Relaxed structures: NiAl(110) on Ti2N(111) (anti-rutile structure)

The metal film is strained to fit the substrate, and the learned potential PET-MAD placed it. DFT then relaxed the substrate's upper half and the film's two nearest planes, with the rest of the film rigid.

The substrate's slab alone (24 N and 48 Ti atoms), relaxed in r2SCAN+rVV10:
72
Lattice="5.7764 0 0 -1.0442 16.6705 0 0 0 26.4463" pbc="T T F"
N 1.325 1.003 5.5
N 2.903 6.56 5.5
N 4.48 12.117 5.5
Ti 2.951 2.21 5.558
Ti 4.528 7.767 5.558
Ti 0.329 13.324 5.558
Ti 0.097 2.614 5.78
Ti 4.093 4.924 5.756
Ti 1.674 8.171 5.78
Ti -0.106 10.481 5.756
Ti 3.251 13.728 5.78
Ti 1.471 16.038 5.756
Ti 1.266 5.348 5.913
Ti 2.843 10.905 5.913
Ti 4.42 16.462 5.913
N 4.2 3.179 6.795
N 0.001 8.736 6.795
N 1.578 14.293 6.795
Ti 1.386 1.049 7.737
Ti 2.963 6.606 7.737
Ti 4.54 12.163 7.737
Ti 4.272 1.461 7.94
Ti 2.549 3.717 7.915
N 1.295 5.35 7.95
Ti 0.073 7.018 7.94
Ti 4.126 9.274 7.915
N 2.872 10.907 7.95
Ti 1.65 12.575 7.94
Ti -0.073 14.831 7.915
N 4.45 16.464 7.95
Ti 5.421 4.132 8.15
Ti 1.222 9.689 8.15
Ti 2.799 15.246 8.15
N 2.622 1.981 9.091
N 4.199 7.538 9.091
N 0 13.095 9.091
Ti 1.422 5.349 10.008
Ti 2.999 10.905 10.008
Ti 4.577 16.462 10.008
Ti 0.918 2.488 10.159
N -0.259 4.174 10.229
Ti 2.495 8.045 10.159
N 1.319 9.73 10.229
Ti 4.073 13.601 10.159
N 2.896 15.287 10.229
Ti 2.734 0.312 10.333
Ti 4.312 5.869 10.333
Ti 0.113 11.425 10.333
Ti 3.797 3.015 10.402
Ti -0.402 8.572 10.402
Ti 1.176 14.128 10.402
N 0.917 0.871 11.376
N 2.494 6.428 11.376
N 4.071 11.985 11.376
Ti 4.879 1.288 12.312
Ti -0.188 4.096 12.278
Ti 0.68 6.845 12.312
Ti 1.39 9.653 12.278
Ti 2.257 12.402 12.312
Ti 2.967 15.21 12.278
Ti 2.891 4.781 12.496
Ti 4.468 10.338 12.496
Ti 0.269 15.895 12.496
Ti 2.164 1.947 12.594
N 3.877 3.029 12.611
Ti 3.742 7.504 12.594
N -0.322 8.586 12.611
Ti -0.457 13.061 12.594
N 1.256 14.143 12.611
N 3.144 0.238 12.673
N 4.721 5.795 12.673
N 0.522 11.352 12.673

The strained film alone (32 Al and 32 Ni atoms), relaxed in r2SCAN+rVV10:
64
Lattice="5.7764 0 0 -1.0442 16.6705 0 0 0 26.4463" pbc="T T F"
Al 0.237 0.796 14.95
Al 3.125 0.796 14.95
Al -0.024 4.963 14.95
Al 2.864 4.963 14.95
Al -0.285 9.131 14.95
Al 2.603 9.131 14.95
Al -0.546 13.299 14.95
Al 2.342 13.299 14.95
Ni 1.55 2.88 15.112
Ni 4.438 2.88 15.112
Ni 1.289 7.047 15.112
Ni 4.177 7.047 15.112
Ni 1.028 11.215 15.112
Ni 3.916 11.215 15.112
Ni 0.767 15.382 15.112
Ni 3.655 15.382 15.112
Ni 1.681 0.795 17.028
Ni 4.569 0.795 17.028
Al 0.106 2.879 17.003
Al 2.995 2.879 17.003
Ni 1.42 4.963 17.028
Ni 4.308 4.963 17.028
Al -0.155 7.046 17.003
Al 2.734 7.046 17.003
Ni 1.159 9.13 17.028
Ni 4.047 9.13 17.028
Al -0.416 11.214 17.003
Al 2.473 11.214 17.003
Ni 0.898 13.298 17.028
Ni 3.786 13.298 17.028
Al -0.677 15.382 17.003
Al 2.212 15.382 17.003
Al 0.237 0.795 19
Al 3.126 0.795 19
Ni 1.551 2.879 19
Ni 4.439 2.879 19
Al -0.024 4.963 19
Al 2.865 4.963 19
Ni 1.29 7.046 19
Ni 4.178 7.046 19
Al -0.285 9.13 19
Al 2.603 9.13 19
Ni 1.029 11.214 19
Ni 3.917 11.214 19
Al -0.546 13.298 19
Al 2.342 13.298 19
Ni 0.768 15.382 19
Ni 3.656 15.382 19
Ni 1.681 0.795 21.021
Ni 4.57 0.795 21.021
Al 0.107 2.879 21.021
Al 2.995 2.879 21.021
Ni 1.42 4.963 21.021
Ni 4.309 4.963 21.021
Al -0.154 7.046 21.021
Al 2.734 7.046 21.021
Ni 1.159 9.13 21.021
Ni 4.048 9.13 21.021
Al -0.415 11.214 21.021
Al 2.473 11.214 21.021
Ni 0.898 13.298 21.021
Ni 3.787 13.298 21.021
Al -0.676 15.382 21.021
Al 2.212 15.382 21.021
